Relaxed structures from a DFT study of interstitial O near the interface of amorphous Al2O3 on amorphous InGaZnO4

They can include metastable forms and reference structures, such as a clean host or a free molecule. Learned potentials proposed many of the starting structures, and made any amorphous part.

A periodic cell (Al52Ga20In20O159Zn20, charge +1, net moment 1 μB), relaxed in r2SCAN:
271
Lattice="11 0 0 0 11 0 0 0 25.6374" pbc="T T T"
O 7.593 9.493 0.237
Ga 8.313 3.769 0.321
O 0.299 9.936 0.272
In 2.593 3.966 0.482
Zn 6.97 0.269 0.681
Zn 3.574 0.541 0.678
O 5.725 7.201 0.682
Ga 5.713 5.313 1.083
O 8.978 5.346 1.113
In 3.59 7.514 1.093
In 9.426 9.102 1.072
O 5.881 3.243 1.181
In 10.953 6.166 1.175
O 1.404 7.73 1.159
O 3.859 5.387 1.337
O 3.108 2.22 1.618
O 9.094 2.676 1.618
Zn 10.996 2.919 1.648
O 3.358 9.815 1.589
O 0.432 0.999 1.766
Zn 1.483 9.646 1.871
O 0.923 4.505 2.193
O 5.838 0.294 2.351
O 8.801 10.623 2.472
Ga 5.794 2.124 2.57
O 9.643 7.567 2.576
O 6.396 5.566 2.884
Zn 8.454 5.831 2.966
Ga 10.375 0.325 3.091
O 4.276 7.702 3.11
Ga 2.833 2.038 3.403
Zn 8.824 2.889 3.503
O 0.401 9.75 3.523
In 4.292 9.887 3.474
O 1.035 6.75 3.774
O 7.138 2.099 3.851
O 4.579 2.702 3.873
Zn 4.953 4.709 3.954
Ga 1.327 4.898 3.97
Ga 10.724 8.02 4.022
O 2.922 0.371 4.109
In 7.375 10.919 4.13
O 9.32 4.55 4.281
Zn 2.859 7.154 4.313
In 6.022 7.322 4.292
O 1.637 3.015 4.35
O 10.079 1.47 4.502
O 6.032 9.381 4.452
O 3.181 5.211 4.578
O 7.91 6.905 5.034
Zn 1.632 10.256 5.023
O 2.965 8.876 5.165
Ga 5.693 2.414 5.467
O 6.121 4.233 5.537
O 8.748 10.046 5.487
Zn 0.061 2.944 5.597
O 10.649 8.145 5.845
O 6.491 0.847 5.92
O 0.792 4.866 5.88
In 8.213 4.984 5.966
O 5.043 6.864 6.136
In 2.735 4.005 6.337
In 9.743 0.525 6.502
O 4.103 2.303 6.568
In 8.615 8.24 6.627
Zn 0.221 6.469 6.72
O 0.795 10.729 6.715
O 9.66 2.614 7.019
In 3.844 8.3 6.97
O 1.429 2.478 7.124
Zn 2.656 0.922 7.168
Zn 5.596 5.411 7.349
O 9.352 6.279 7.398
O 4.029 10.421 7.434
O 1.726 7.594 7.575
Ga 0.724 9.175 7.737
In 6.247 10.82 7.674
O 7.363 4.418 7.805
O 6.957 8.821 7.822
O 3.932 4.527 7.981
O 8.335 0.399 8.117
Ga 4.433 2.754 8.441
In 8.026 2.543 8.508
O 10.036 9.005 8.533
O 6.031 1.852 8.619
In 0.131 2.97 8.711
Zn 8.496 5.48 9.028
O 4.124 8.277 9.103
O 3.237 1.297 9.215
O 5.845 6.093 9.258
O 1.86 9.659 9.277
Ga 3.766 10.163 9.33
O 10.814 1.035 9.445
Zn 2.188 7.507 9.533
O 9.385 3.777 9.654
In 6.25 8.117 9.663
O 1.595 3.808 9.904
O 5.581 10.401 9.866
In 9.199 10.895 9.962
Ga 9.925 7.887 10.05
Zn 1.311 0.192 10.201
O 8.258 7.064 10.193
O 4.495 3.389 10.307
Ga 4.606 5.242 10.296
O 0.391 6.852 10.259
Zn 6.015 1.311 10.544
O 7.979 1.5 10.585
Ga 2.795 2.577 10.679
O 3.082 6.311 10.797
O 9.795 9.361 11.232
In 1.047 5.239 11.436
O 2.015 1.191 11.61
In 9.116 2.809 11.758
O 3.367 9.351 11.777
Zn 7.543 6.292 11.946
Ga 4.175 7.509 11.913
O 5.879 8.45 11.941
O 5.376 5.907 11.959
O 5.183 1.226 12.245
O 2.694 3.816 12.204
O 10.877 3.691 12.257
Zn 5.044 10.316 12.335
O 8.1 4.557 12.391
O 10.103 1.054 12.761
Ga 9.827 8.925 13.043
Ga 0.921 1.223 13.069
O 8.306 7.771 13.152
O 3.427 3.603 13.279
O 0.592 8.244 13.322
Ga 2.318 9.138 13.325
O 3.351 7.346 13.52
Zn 4.591 5.161 13.565
O 0.835 5.539 13.56
Ga 5.906 2.083 13.669
O 7.793 2.199 13.723
Ga 6.702 8.443 13.759
O 6.263 10.2 14.035
O 1.524 10.728 13.95
O 5.943 3.87 14.073
Al 0.099 4.004 14.051
Al 7.78 4.093 14.07
O 1.07 2.541 14.286
Al 0.737 6.941 14.546
O 9.531 9.915 14.538
In 9.295 1.052 14.773
O 9.466 3.862 14.821
O 7.493 5.62 15.052
O 3.164 9.254 15.083
O 5.802 7.648 15.245
O 5.343 1.482 15.371
O 4.198 5.745 15.427
Al 3.695 7.545 15.363
O 10.259 7.198 15.469
Al 6.189 10.947 15.643
O 2.014 6.795 15.71
Al 1.993 10.435 15.695
O 3.107 3.434 15.882
Al 5.895 5.747 15.933
O 0.693 4.288 16.036
Al 8.722 6.478 16.029
Al 9.911 8.94 15.969
Al 1.439 2.537 16.063
Al 2.474 5.077 16.104
O 7.84 0.299 16.202
O 2.275 1.018 16.309
O 10.561 1.892 16.396
Al 4.642 2.791 16.434
O 8.299 8.233 16.378
O 0.498 9.646 16.39
Al 9.856 3.581 16.653
O 5.797 4.13 16.829
O 5.573 9.771 16.798
Al 6.62 8.279 16.954
O 8.121 2.791 17.214
O 8.958 5.149 17.195
O 3.974 7.691 17.303
O 6.684 6.46 17.414
Al 7.343 4.289 17.661
O 2.756 10.169 17.675
Al 7.936 1.138 17.765
O 4.328 1.948 17.936
O 2.534 5.243 17.869
Al 4.231 9.333 17.86
O 1.556 2.604 18.059
Al 1 9.59 18.117
Al 2.66 1.075 18.15
Al 2.773 6.898 18.368
O 10.342 3.522 18.493
O 1.412 7.958 18.592
O 10.244 9.11 18.643
O 6.522 0.555 18.656
O 9.367 0.818 18.746
Al 10.922 1.81 18.681
Al 1.188 4.323 18.67
O 6.831 8.563 18.731
O 0.918 0.232 18.84
O 0.146 5.759 18.913
Al 9.492 5.058 19.245
Al 7.251 6.833 19.166
Al 10.732 7.453 19.319
O 7.522 4.736 19.354
O 8.982 6.843 19.365
Al 5.149 1.532 19.482
O 4.592 9.359 19.641
Al 9.506 10.324 19.69
Al 6.421 10.002 19.816
O 3.367 0.9 19.892
O 3.506 6.753 19.97
O 1.917 4.26 20.365
O 5.998 6.413 20.356
O 0.48 1.942 20.465
O 6.02 2.819 20.464
O 8.021 10.236 20.552
Al 1.01 0.222 20.738
Al 6.194 4.643 20.795
Al 4.885 7.781 20.766
O 5.593 0.372 20.892
O 2.095 9.775 20.865
O 9.817 4.713 20.971
O 0.143 7.486 21.044
Al 3.788 10.488 20.962
Al 2.989 5.493 21.083
O 10.475 10.408 21.114
Al 1.335 3.018 21.502
O 6.242 8.798 21.473
O 4.423 4.595 21.646
Al 6.629 1.674 21.83
Al 1.697 8.193 21.801
Al 0.099 5.793 21.851
O 3.65 8.271 22.026
O 1.872 6.299 22.186
Al 7.624 9.639 22.166
O 8.296 2.356 22.264
O 7.221 4.875 22.313
Al 8.898 4.205 22.407
O 1.035 0.503 22.55
O 2.735 2.474 22.51
O 0.487 3.999 22.666
O 3.897 10.95 22.775
Al 4.183 3.391 22.923
Al 10.642 10.27 22.896
O 7.013 0.121 23.033
O 9.094 9.097 23.014
O 5.646 2.418 23.139
O 9.82 5.952 23.121
Al 2.505 0.877 23.324
O 0.8 8.888 23.302
O 5.054 6.457 23.623
Al 6.608 5.777 23.719
Al 4.168 7.924 23.656
Al 9.305 7.48 23.781
Al 5.375 10.842 23.76
Al 8.73 1.736 23.886
O 10.03 0.553 24.21
O 9.338 3.557 24.221
O 7.606 7.182 24.211
O 5.381 9.138 24.272
Al 0.119 3.961 24.351
O 4.092 3.503 24.691
O 2.848 8.053 24.787
O 2.167 0.551 24.98
Al 5.74 2.663 25.028
Al 1.069 8.418 25.037
O 6.719 4.625 25.106
O 5.221 0.831 25.243
O 7.528 1.968 25.193
O 1.014 5.178 25.233
Al 6.579 8.233 25.22
O 10.288 7.687 25.252
O 0.612 2.604 25.367
Al 0.468 0.768 25.525

A periodic cell (Al52Ga20In20O159Zn20, charge +1, net moment 1 μB), relaxed in r2SCAN:
271
Lattice="11 0 0 0 11 0 0 0 25.6374" pbc="T T T"
O 7.583 9.486 0.222
O 0.287 9.919 0.244
Ga 8.305 3.757 0.322
In 2.581 3.95 0.505
Zn 6.963 0.26 0.688
Zn 3.566 0.539 0.688
O 5.712 7.189 0.667
Ga 5.701 5.302 1.086
O 8.975 5.331 1.106
In 3.582 7.512 1.088
O 1.395 7.722 1.144
In 9.418 9.09 1.057
O 5.861 3.229 1.18
In 10.955 6.146 1.185
O 3.846 5.385 1.329
O 3.098 2.203 1.648
O 9.091 2.662 1.613
Zn 10.995 2.895 1.648
O 3.351 9.811 1.601
O 0.42 0.972 1.748
Zn 1.472 9.646 1.848
O 0.937 4.472 2.192
O 5.831 0.287 2.355
O 9.643 7.548 2.545
O 8.795 10.608 2.459
Ga 5.797 2.119 2.578
O 6.396 5.554 2.877
Zn 8.449 5.817 2.963
Ga 10.369 0.306 3.086
O 4.296 7.695 3.102
Ga 2.845 2.023 3.442
Zn 8.85 2.882 3.51
O 0.4 9.732 3.502
In 4.277 9.877 3.494
O 1.044 6.715 3.722
O 7.157 2.095 3.833
O 4.595 2.687 3.898
Zn 4.981 4.697 3.977
Ga 1.34 4.872 3.983
Ga 10.732 7.987 3.983
In 7.373 10.918 4.124
O 2.915 0.362 4.168
O 9.354 4.551 4.268
Zn 2.864 7.124 4.275
In 6.029 7.318 4.304
O 1.638 3.006 4.37
O 10.105 1.47 4.487
O 6.025 9.384 4.475
O 3.205 5.194 4.585
O 7.927 6.893 5.009
Zn 1.602 10.198 5.036
O 2.953 8.836 5.137
Ga 5.721 2.422 5.499
O 6.164 4.235 5.545
O 8.761 10.054 5.47
Zn 0.121 2.949 5.653
O 10.652 8.128 5.787
O 6.585 0.889 5.943
O 0.848 4.899 5.913
In 8.27 4.986 5.968
O 5.065 6.824 6.149
In 2.793 4.047 6.395
In 9.757 0.544 6.47
O 4.148 2.331 6.599
In 8.658 8.235 6.59
Zn 0.279 6.527 6.736
O 0.816 10.752 6.729
In 3.865 8.288 6.939
O 9.72 2.628 7.03
Zn 2.737 0.922 7.099
O 1.498 2.512 7.171
O 4.137 10.393 7.328
Zn 5.646 5.379 7.375
O 9.396 6.295 7.395
O 1.732 7.676 7.61
In 6.337 10.809 7.661
O 7.417 4.423 7.805
O 7.029 8.806 7.8
Ga 0.796 9.284 7.874
O 8.422 0.412 8.129
O 3.994 4.505 8.065
In 8.073 2.542 8.513
Ga 4.408 2.689 8.548
O 10.097 9.049 8.608
O 6.068 1.85 8.657
In 0.224 3.035 8.766
Zn 8.544 5.495 9.026
O 3.31 1.159 9.13
O 4.174 8.31 9.05
Ga 3.857 10.208 9.238
O 5.911 6.09 9.294
O 1.929 9.755 9.345
O 10.927 1.131 9.578
O 9.429 3.792 9.649
Zn 2.234 7.618 9.575
In 6.285 8.13 9.642
O 5.683 10.356 9.839
O 1.648 3.901 9.992
In 9.344 10.905 9.96
Zn 1.621 0.503 10.122
Ga 9.956 7.894 10.106
O 8.294 7.05 10.21
Ga 4.636 5.252 10.296
O 4.527 3.383 10.38
O 0.465 6.933 10.361
Zn 6.109 1.245 10.554
O 8.065 1.485 10.59
O 3.169 6.4 10.75
Ga 2.848 2.994 11.125
O 9.697 9.348 11.28
In 1.198 5.361 11.573
O 2.192 1.397 11.699
In 9.225 2.81 11.703
O 3.426 9.351 11.803
Zn 7.497 6.252 11.922
O 5.365 5.836 12.031
Ga 4.204 7.452 11.988
O 5.911 8.371 11.977
O 5.302 1.136 12.269
O 10.917 3.772 12.277
Zn 5.093 10.245 12.35
O 8.142 4.523 12.363
O 2.826 4.246 12.463
O 10.192 1.079 12.754
Ga 1.002 1.286 13.074
Ga 9.791 8.896 13.065
O 8.333 7.66 13.213
O 0.57 8.309 13.346
Ga 2.329 9.164 13.304
Zn 4.371 4.72 13.43
O 3.23 7.382 13.515
Ga 6.067 1.928 13.691
O 0.736 5.626 13.682
O 7.909 2.182 13.767
Ga 6.725 8.343 13.781
O 5.979 3.761 13.879
O 1.562 10.771 13.938
Al 7.804 4.074 14.041
Al 0.076 4.054 14.061
O 6.381 10.112 14.064
O 1.032 2.586 14.341
Al 0.685 7.06 14.601
O 9.491 9.886 14.556
In 9.365 0.992 14.751
O 3.767 3.064 14.811
O 9.461 3.946 14.851
O 7.421 5.578 15.022
O 3.176 9.277 15.092
O 5.708 7.568 15.227
O 4.065 5.677 15.331
Al 3.665 7.541 15.314
O 5.593 1.356 15.422
O 10.226 7.255 15.554
Al 1.993 10.449 15.68
Al 6.36 10.808 15.686
Al 5.783 5.704 15.838
O 1.959 6.902 15.773
O 3.03 3.45 15.981
Al 8.685 6.46 15.957
Al 1.24 2.487 16.124
O 0.675 4.296 16.125
Al 2.347 5.189 16.089
Al 9.816 8.98 16.061
O 7.987 0.205 16.281
O 2.233 1.052 16.297
O 8.176 8.187 16.333
O 10.485 1.906 16.401
Al 4.76 2.646 16.353
O 0.464 9.695 16.365
Al 9.761 3.595 16.674
O 5.758 4.079 16.715
O 5.582 9.71 16.8
Al 6.519 8.162 16.969
O 8.057 2.819 17.223
O 8.908 5.173 17.185
O 3.97 7.678 17.295
O 6.582 6.35 17.406
Al 7.263 4.357 17.617
O 2.736 10.186 17.648
Al 7.943 1.155 17.781
O 2.514 5.247 17.847
Al 4.205 9.331 17.833
O 4.322 1.915 17.882
Al 2.644 1.077 18.138
O 1.518 2.6 18.063
Al 0.975 9.606 18.081
Al 2.745 6.911 18.353
O 10.299 3.519 18.499
O 6.514 0.536 18.627
Al 1.147 4.339 18.639
O 1.38 7.978 18.576
O 10.18 9.111 18.554
O 6.771 8.484 18.731
O 0.89 0.23 18.845
O 9.348 0.85 18.799
Al 10.893 1.823 18.756
O 0.105 5.767 18.87
Al 9.452 5.06 19.236
Al 7.208 6.775 19.179
O 7.476 4.744 19.336
Al 10.694 7.454 19.287
O 8.944 6.841 19.366
Al 5.145 1.516 19.452
O 4.56 9.357 19.617
Al 9.486 10.312 19.672
Al 6.396 9.964 19.791
O 3.36 0.911 19.864
O 3.469 6.749 19.954
O 1.879 4.263 20.339
O 5.999 2.805 20.447
O 5.951 6.386 20.374
O 0.467 1.929 20.494
O 8 10.188 20.521
Al 0.993 0.199 20.746
Al 6.154 4.621 20.805
Al 4.852 7.771 20.753
O 5.578 0.357 20.861
O 2.095 9.774 20.855
Al 3.783 10.5 20.942
O 9.793 4.705 20.954
O 0.126 7.484 21.008
Al 2.96 5.487 21.07
O 10.461 10.372 21.093
Al 1.324 3.03 21.501
O 6.207 8.789 21.453
O 4.381 4.571 21.637
Al 6.606 1.66 21.825
Al 0.07 5.795 21.835
Al 1.682 8.184 21.786
O 3.625 8.244 22.019
Al 7.595 9.621 22.147
O 1.841 6.291 22.17
O 8.275 2.344 22.255
O 7.197 4.858 22.308
Al 8.88 4.202 22.401
O 2.708 2.46 22.506
O 1.015 0.466 22.554
O 0.466 4.003 22.658
O 3.886 10.946 22.758
Al 4.154 3.378 22.93
Al 10.615 10.245 22.889
O 6.982 0.105 23.006
O 9.066 9.084 22.998
O 5.624 2.411 23.13
O 9.787 5.95 23.095
Al 2.486 0.858 23.321
O 0.776 8.86 23.284
O 5.03 6.429 23.61
Al 4.152 7.901 23.647
Al 6.588 5.761 23.72
Al 9.283 7.47 23.776
Al 5.356 10.827 23.757
Al 8.721 1.735 23.88
O 10.009 0.538 24.195
O 9.327 3.55 24.209
O 7.584 7.171 24.201
Al 0.111 3.948 24.349
O 5.367 9.12 24.256
O 4.069 3.48 24.696
O 2.836 8.045 24.777
O 2.164 0.539 24.98
Al 5.726 2.65 25.027
Al 1.053 8.396 25.023
O 6.706 4.61 25.105
O 5.209 0.816 25.238
O 7.515 1.958 25.185
O 1.003 5.162 25.232
O 10.274 7.668 25.239
Al 6.565 8.226 25.214
O 0.598 2.584 25.353
Al 0.456 0.75 25.512

A periodic cell (Al52Ga20In20O159Zn20, charge +1, net moment 1 μB), relaxed in r2SCAN:
271
Lattice="11 0 0 0 11 0 0 0 25.6374" pbc="T T T"
O 7.589 9.493 0.244
Ga 8.287 3.742 0.337
O 0.284 9.929 0.261
In 2.578 3.953 0.512
Zn 6.919 0.257 0.649
Zn 3.566 0.533 0.675
O 5.714 7.19 0.663
Ga 5.704 5.306 1.101
O 8.983 5.314 1.098
In 3.587 7.513 1.083
O 1.399 7.722 1.133
In 9.422 9.094 1.096
O 5.886 3.225 1.19
In 10.959 6.144 1.166
O 3.849 5.389 1.331
O 3.11 2.199 1.628
O 9.071 2.642 1.626
O 3.378 9.792 1.577
Zn 10.974 2.89 1.659
O 0.424 0.974 1.772
Zn 1.502 9.645 1.838
O 0.939 4.462 2.178
O 5.826 0.276 2.314
O 9.677 7.515 2.549
Ga 5.839 2.093 2.579
O 8.853 10.553 2.566
O 6.422 5.545 2.888
Zn 8.478 5.779 2.962
Ga 10.428 0.291 3.148
O 4.358 7.694 3.094
Ga 2.887 2.003 3.422
In 4.37 9.875 3.449
Zn 8.872 2.824 3.538
O 0.457 9.703 3.501
O 1.117 6.7 3.701
O 7.177 2.035 3.858
O 4.632 2.667 3.893
Zn 5.034 4.672 4.006
Ga 1.385 4.852 3.959
Ga 10.791 7.952 3.967
O 2.984 0.334 4.127
In 7.486 10.902 4.24
O 1.676 2.981 4.345
O 9.353 4.513 4.264
Zn 2.929 7.112 4.271
In 6.085 7.311 4.318
O 6.109 9.379 4.458
O 10.121 1.43 4.556
O 3.246 5.176 4.581
O 7.972 6.884 5.046
Zn 1.69 10.155 4.99
O 3.05 8.814 5.146
Ga 5.739 2.367 5.506
Zn 0.117 2.903 5.613
O 6.193 4.178 5.571
O 8.823 10.085 5.663
O 10.715 8.091 5.765
O 0.858 4.853 5.865
O 6.624 0.866 6.007
In 8.283 4.959 5.971
O 5.132 6.77 6.163
In 2.804 4.005 6.357
O 4.134 2.28 6.569
In 9.871 0.506 6.727
Zn 0.325 6.479 6.698
In 8.736 8.21 6.657
O 0.955 10.708 6.7
In 3.946 8.245 6.946
O 9.696 2.632 7.046
Zn 2.742 0.858 7.069
O 1.499 2.498 7.139
Zn 5.658 5.333 7.42
O 9.458 6.225 7.375
O 4.229 10.334 7.371
O 1.815 7.586 7.57
In 6.404 10.756 7.72
O 7.427 4.429 7.834
Ga 0.876 9.197 7.787
O 7.042 8.74 7.859
O 3.986 4.452 8.069
O 8.419 0.384 8.315
O 10.162 8.928 8.424
In 8.034 2.535 8.521
Ga 4.364 2.626 8.515
O 6.024 1.81 8.637
In 0.225 3.037 8.713
Zn 8.618 5.471 9.006
O 3.286 1.1 9.086
O 4.197 8.232 9.068
O 10.935 1.001 9.188
O 1.944 9.676 9.319
Ga 3.867 10.13 9.257
O 5.891 5.998 9.4
Zn 2.228 7.547 9.548
O 9.475 3.791 9.665
In 6.281 8.04 9.681
Zn 1.577 0.478 9.976
O 1.611 3.872 10.014
Ga 10.008 7.939 9.983
O 5.64 10.306 9.99
O 8.362 7.05 10.15
In 9.376 0.146 10.259
Ga 4.558 5.16 10.304
O 0.439 6.891 10.349
O 4.464 3.288 10.386
Zn 6.004 1.308 10.547
O 7.931 1.682 10.603
O 3.087 6.314 10.748
Ga 2.789 2.932 11.126
O 9.68 9.325 11.195
O 2.12 1.322 11.613
In 1.14 5.317 11.59
In 9.188 2.914 11.697
O 3.445 9.254 11.793
Zn 8.053 6.393 11.952
Ga 4.12 7.327 12.024
O 5.891 8.136 12.007
O 5.092 5.61 12.145
O 10.155 0.909 12.178
Zn 5.137 10.164 12.207
O 5.281 1.082 12.286
O 10.989 3.617 12.343
O 8.191 4.621 12.417
O 2.742 4.119 12.553
Ga 0.837 1.192 12.898
Ga 9.832 9.033 13.007
O 8.397 7.789 13.248
O 0.542 8.323 13.319
Ga 2.32 9.15 13.276
Zn 4.315 4.48 13.528
O 3.123 7.338 13.53
Ga 6.158 1.854 13.639
O 0.513 5.615 13.644
O 8.009 2.144 13.654
Ga 6.691 8.286 13.781
O 1.528 10.769 13.854
O 6.016 3.672 13.955
O 6.402 10.072 14.03
Al 10.961 4 14.126
Al 7.757 4.124 14.051
O 0.374 2.192 14.395
O 9.538 10.041 14.497
Al 0.611 7.058 14.562
In 9.412 1.119 14.858
O 3.78 3.015 14.939
O 9.333 3.892 14.919
O 7.392 5.659 14.994
O 3.114 9.266 15.075
O 5.649 7.572 15.228
Al 3.595 7.52 15.313
O 5.696 1.345 15.394
O 2.52 3.505 15.385
O 4.034 5.647 15.368
O 10.177 7.321 15.547
Al 1.947 10.473 15.62
O 1.882 6.861 15.734
Al 6.402 10.77 15.657
Al 5.755 5.743 15.843
O 0.516 4.254 16.029
Al 2.296 5.164 16.045
Al 8.64 6.524 15.975
Al 9.773 9.062 15.996
Al 1.13 2.448 16.114
O 2.187 1.073 16.249
O 8.014 0.209 16.303
Al 4.902 2.637 16.315
O 8.125 8.272 16.281
O 0.42 9.748 16.342
O 10.427 1.908 16.664
Al 9.722 3.641 16.743
O 5.772 4.125 16.727
O 5.55 9.726 16.778
Al 6.488 8.193 16.973
O 8.878 5.225 17.191
O 8.018 2.849 17.282
O 3.91 7.688 17.273
O 6.583 6.395 17.402
O 2.709 10.227 17.616
Al 7.252 4.406 17.653
Al 7.92 1.172 17.807
O 4.294 1.996 17.816
O 2.453 5.231 17.8
Al 4.159 9.347 17.808
O 1.506 2.644 18.028
Al 2.619 1.121 18.09
Al 0.946 9.644 18.056
Al 2.693 6.902 18.331
O 10.284 3.587 18.547
O 1.361 8.014 18.547
O 6.462 0.56 18.6
O 10.168 9.149 18.568
Al 10.842 1.841 18.687
Al 1.126 4.345 18.684
O 6.749 8.518 18.726
O 0.863 0.262 18.821
O 9.291 0.88 18.862
O 0.109 5.808 18.895
Al 7.197 6.818 19.198
Al 9.448 5.114 19.273
Al 10.69 7.501 19.292
Al 5.117 1.564 19.417
O 7.47 4.803 19.361
O 8.935 6.89 19.374
O 4.526 9.38 19.596
Al 9.456 10.331 19.686
O 3.361 0.953 19.801
Al 6.358 9.993 19.788
O 3.432 6.752 19.928
O 5.983 2.842 20.423
O 1.875 4.274 20.352
O 5.92 6.421 20.37
O 0.452 1.962 20.454
O 7.964 10.196 20.517
Al 0.951 0.235 20.727
Al 4.809 7.799 20.735
O 5.55 0.397 20.84
Al 6.133 4.657 20.816
O 2.078 9.823 20.848
Al 3.76 10.555 20.907
O 9.779 4.752 20.978
O 0.119 7.522 21.014
Al 2.941 5.51 21.079
O 10.434 10.395 21.101
O 6.161 8.821 21.445
Al 1.299 3.032 21.502
O 4.366 4.597 21.641
Al 6.589 1.688 21.809
Al 1.666 8.221 21.79
Al 0.056 5.828 21.854
O 3.592 8.243 22.011
Al 7.566 9.631 22.143
O 8.261 2.365 22.25
O 1.819 6.31 22.177
O 7.184 4.885 22.313
Al 8.867 4.224 22.416
O 0.986 0.514 22.538
O 2.698 2.475 22.501
O 0.445 4.008 22.661
O 3.863 10.962 22.734
Al 4.139 3.399 22.931
Al 10.595 10.272 22.893
O 6.958 0.123 22.987
O 9.042 9.1 22.996
O 5.613 2.44 23.115
O 9.781 5.974 23.117
Al 2.465 0.872 23.312
O 0.765 8.898 23.288
O 5.016 6.444 23.609
Al 4.142 7.915 23.639
Al 6.574 5.776 23.732
Al 5.335 10.839 23.731
Al 9.267 7.494 23.788
Al 8.713 1.749 23.872
O 9.994 0.546 24.2
O 9.315 3.558 24.211
O 7.571 7.186 24.206
O 5.363 9.135 24.25
Al 0.101 3.944 24.354
O 4.062 3.493 24.697
O 2.829 8.063 24.769
O 2.15 0.541 24.971
Al 5.718 2.668 25.022
Al 1.047 8.414 25.024
O 6.692 4.614 25.107
O 5.192 0.831 25.207
O 7.503 1.962 25.174
O 1.007 5.16 25.222
O 10.266 7.689 25.246
Al 6.561 8.243 25.222
O 0.578 2.583 25.365
Al 0.449 0.754 25.529
